Relaxed point defects in VMgSi2O6 (C2/c)

Each is one defect in a periodic cell, named by the atoms that it adds and removes. Nearby atoms may have rearranged, and its site needn't be the most stable one. Unless it was free, the lattice is the bulk crystal's, which may come from another functional.

One Si vacancy (Mg12O72Si23V12, net moment 2 μB), relaxed in r2SCAN+U:
119
Lattice="-0.9623 8.9319 4.8769 -9.509 -8.9319 0.0141 -0.9623 -17.8639 4.8769" pbc="T T T"
O -8.586 -6.937 0.594
O -3.679 -5.253 0.711
O -8.465 -9.724 0.779
Si -6.853 -9.715 1.068
Si -2.093 -5.258 1.057
Mg -9.697 -11.4 1.227
V -9.649 -8.008 1.161
Mg -5.014 -6.856 1.239
V -5.06 -3.668 1.229
Si -3.119 -0.838 1.397
O -1.513 -0.829 1.672
O -6.243 -10.965 1.825
O -1.519 -6.524 1.82
O -5.937 -5.197 1.871
O -6.541 -8.376 2.033
O -1.812 -3.937 2.055
O -3.93 -9.417 2.837
O -3.886 -0.527 2.846
O -8.678 -13.94 2.919
O -9.002 -11.335 3.106
O -8.948 -8.083 3.087
O -4.264 -6.832 3.139
O -4.229 2.06 3.08
O -8.919 -17.014 3.198
O -4.177 -12.537 3.19
O -8.885 -5.106 3.183
O -4.214 -3.611 3.172
O -8.934 -2.421 3.151
Si -7.332 -17.075 3.503
Si -2.582 -12.592 3.509
Si -7.351 -8.08 3.462
Si -2.607 -3.657 3.497
V -10.22 -18.7 3.679
Mg -10.21 -15.436 3.673
V -5.47 -14.214 3.68
Mg -5.471 -10.955 3.676
Mg -10.174 -6.425 3.698
V -5.568 -5.264 3.668
Mg -5.555 -2.045 3.714
V -0.738 -0.804 3.651
Si -3.619 -8.111 3.846
Si -3.599 0.81 3.829
Si -8.376 -12.587 3.859
Si -8.447 -3.774 3.873
O -2.03 -8.056 4.142
O -2.012 0.886 4.142
O -6.782 -12.522 4.152
O -1.991 -11.328 4.248
O -6.723 -6.845 4.247
O -6.793 -3.687 4.184
O -1.997 -2.395 4.24
O -1.942 6.51 4.236
O -6.704 -15.829 4.257
O -6.713 2.06 4.253
O -7.012 -18.406 4.486
O -2.285 -13.955 4.456
O -7.058 -9.401 4.461
O -2.314 -4.978 4.481
O -7.046 -0.523 4.484
O -2.271 3.942 4.491
O -9.267 -21.74 5.205
O -4.417 -17.406 5.269
O -9.154 -12.866 5.311
O -4.391 -8.432 5.298
O -4.389 0.512 5.277
O -9.477 -15.453 5.532
O -4.707 -11.008 5.514
O -9.135 -3.854 5.469
O -4.743 -2.067 5.533
O -4.706 -19.996 5.557
O -9.384 -18.743 5.637
O -4.631 -14.325 5.622
O -9.407 -9.787 5.594
O -9.483 -6.538 5.603
O -4.683 -5.357 5.573
Si -7.803 -18.699 5.932
Si -3.035 -14.262 5.914
Si -7.821 -9.741 5.92
Si -3.087 -5.288 5.932
Mg -10.509 -20.509 6.093
Mg -5.963 -15.854 6.11
V -5.937 -12.619 6.095
Mg -10.695 -11.374 6.106
V -1.201 -8.153 6.092
Mg -5.988 -6.953 6.134
V -5.986 -3.675 6.137
V -1.217 0.799 6.111
Si -8.852 -14.201 6.287
Si -4.059 -9.772 6.269
Si -8.867 -5.264 6.322
Si -4.102 -0.811 6.271
O -2.425 -15.581 6.614
O -7.257 -14.281 6.581
O -2.48 -9.833 6.592
O -7.265 -5.363 6.617
O -2.517 -0.89 6.583
O -7.15 -19.957 6.683
O -7.175 -10.992 6.653
O -2.463 -6.537 6.687
O -7.483 -17.385 6.933
O -2.763 -12.962 6.914
O -7.511 -8.426 6.923
O -2.793 -3.965 6.914
O -9.614 -13.915 7.734
O -4.854 -9.477 7.725
O -9.878 -11.311 7.89
O -9.871 -16.989 8.032
O -5.114 -12.527 8.05
O -5.18 -6.896 7.965
Si -8.289 -17.053 8.367
Si -3.518 -12.612 8.359
V -11.159 -18.694 8.532
Mg -11.09 -15.278 8.506
V -6.443 -14.187 8.532
Mg -6.426 -10.974 8.516
Si -4.573 -8.156 8.714
Si -9.39 -12.567 8.781
O -7.738 -12.516 9.083
O -2.984 -8.111 9.08
